Relaxed structures from a DFT study of the aqueous cleavage of the Zn-O bond of Zn(OH)(H2O)2-OGa(OH)2(H2O) (a cluster model of an oxide of In, Ga, Zn or Sn, such as IGZO or ITO) by HF with H3O⁺; 3 further explicit waters, its parts already together

They can include metastable forms and fragments. Learned potentials proposed many of the starting structures.

The reactants' complex (1 F, 1 Ga, 19 H, 11 O and 1 Zn atoms, charge +1, singlet), relaxed in B3LYP-D4 in a continuum of water:
33
pbc="F F F"
O -2.624 1.749 2.198
Ga -1.868 1.068 0.681
O -2.583 1.409 -0.986
O -1.99 -0.839 0.96
O -0.048 1.421 0.42
Zn 0.843 0.83 -1.28
O 2.465 1.908 -1.956
O 0.077 -0.687 -2.407
O -0.451 2.145 -2.392
F -1.363 -2.212 -1.006
O -0.048 -1.786 2.523
O 1.631 0.361 2.308
O 2.156 -0.489 -0.286
O 0.866 -2.841 0.191
H -2.529 2.712 2.249
H -3.441 1.857 -0.958
H -1.351 -1.174 1.655
H -1.782 -1.401 0.121
H 3.287 1.404 -2.078
H -0.444 -0.36 -3.157
H -0.534 -1.306 -1.887
H -0.246 3.084 -2.256
H -1.346 2 -1.97
H 0.504 1.168 1.197
H 0.349 -2.337 1.802
H 2.335 2.413 -2.776
H -0.226 -2.385 3.264
H 1.088 -0.406 2.606
H 2.049 0.735 3.097
H 1.755 -1.392 -0.195
H 2.244 -0.181 0.643
H 1.213 -3.723 -0.012
H 0.012 -2.745 -0.311

The products' complex (1 F, 1 Ga, 19 H, 11 O and 1 Zn atoms, charge +1, singlet), relaxed in B3LYP-D4 in a continuum of water:
33
pbc="F F F"
O -3.06 1.251 1.816
Ga -1.917 1.102 0.376
O -2.474 1.336 -1.37
O -1.568 -0.795 0.385
O -0.343 2.061 0.606
Zn 0.935 -0.428 -2.068
O 1.597 0.799 -0.597
O -0.308 1.064 -2.884
O 1.903 -0.543 -3.894
F -0.558 -1.645 -1.72
O -0.09 -1.365 2.493
O 2.324 -1.098 1.228
O 2.349 -1.9 -1.378
O -1.402 0.53 3.876
H -3.4 2.152 1.927
H -2.884 2.202 -1.515
H -1 -1.1 1.155
H -1.173 -1.177 -0.477
H 0.862 1.334 -0.157
H -1.156 1.185 -2.358
H -0.587 0.869 -3.792
H 2.84 -0.799 -3.851
H 1.867 0.25 -4.454
H -0.111 2.151 1.543
H -0.256 -2.216 2.926
H 1.973 0.251 0.134
H -0.494 -0.671 3.087
H 1.507 -1.211 1.774
H 3.072 -1.106 1.844
H 2.07 -2.809 -1.571
H 2.402 -1.833 -0.394
H -2.039 0.854 3.186
H -0.882 1.308 4.128

An intermediate (1 F, 1 Ga, 19 H, 11 O and 1 Zn atoms, charge +1, singlet), relaxed in B3LYP-D4 in a continuum of water:
33
pbc="F F F"
O 1.381 1.953 0.23
Ga -0.551 2.185 0.242
O -0.825 3.59 1.367
O -0.939 2.307 -1.571
O -1.249 0.525 0.737
Zn -1.037 -1.126 -0.406
O -1.988 -0.094 -2.018
O 0.696 -1.276 -1.499
O -2.481 -2.592 -0.729
F -0.354 -2.308 1.082
O -0.22 -0.571 3.037
O 1.406 1.185 -2.378
O 2.207 0.258 1.965
O 2.209 -2.145 0.598
H 1.675 1.664 -0.67
H -1.763 3.708 1.581
H -1.332 3.151 -1.84
H -1.756 -0.446 -2.891
H -1.676 0.853 -2.008
H 1.433 -1.589 -0.922
H 0.992 -0.416 -1.893
H -3.359 -2.282 -1.008
H -2.63 -3.184 0.026
H -0.29 -1.379 2.467
H -0.594 -0.8 3.901
H 1.413 0.052 2.508
H -1.018 0.298 1.666
H 0.56 1.694 -2.409
H 1.921 1.431 -3.161
H 2.38 -0.59 1.491
H 1.735 1.269 0.916
H 2.757 -2.939 0.692
H 1.295 -2.388 0.899
